Relaxed crystal structures

NaVO3 (C2/c), relaxed in HSE06:
{"group": "C2/c", "cell": {"a": 10.703, "b": 9.637, "c": 5.894, "beta": 109.93}, "sites": [["Na", "4e", 0, 0.9084, 0.25], ["Na", "4e", 0, 0.2788, 0.25], ["V", "8f", 0.2923, 0.0876, 0.2727], ["O", "8f", 0.13, 0.0989, 0.1706], ["O", "8f", 0.3581, 0.2407, 0.3225], ["O", "8f", 0.349, -0.0027, 0.0595]]}

ZrV4O12 (C2), relaxed in HSE06:
{"group": "C2", "cell": {"a": 10.383, "b": 9.04, "c": 5.866, "beta": 109.89}, "sites": [["Zr", "2a", 0, -0.0052, 0], ["V", "4c", 0.1966, 0.3306, 0.978], ["V", "4c", 0.2077, 0.5062, 0.4965], ["O", "4c", 0.1211, 0.0025, 0.36], ["O", "4c", 0.1341, 0.8335, 0.9472], ["O", "4c", 0.1336, 0.4229, 0.7031], ["O", "4c", 0.1315, 0.1592, 0.9469], ["O", "4c", 0.1537, 0.4215, 0.2005], ["O", "4c", 0.1632, 0.6724, 0.4623]]}
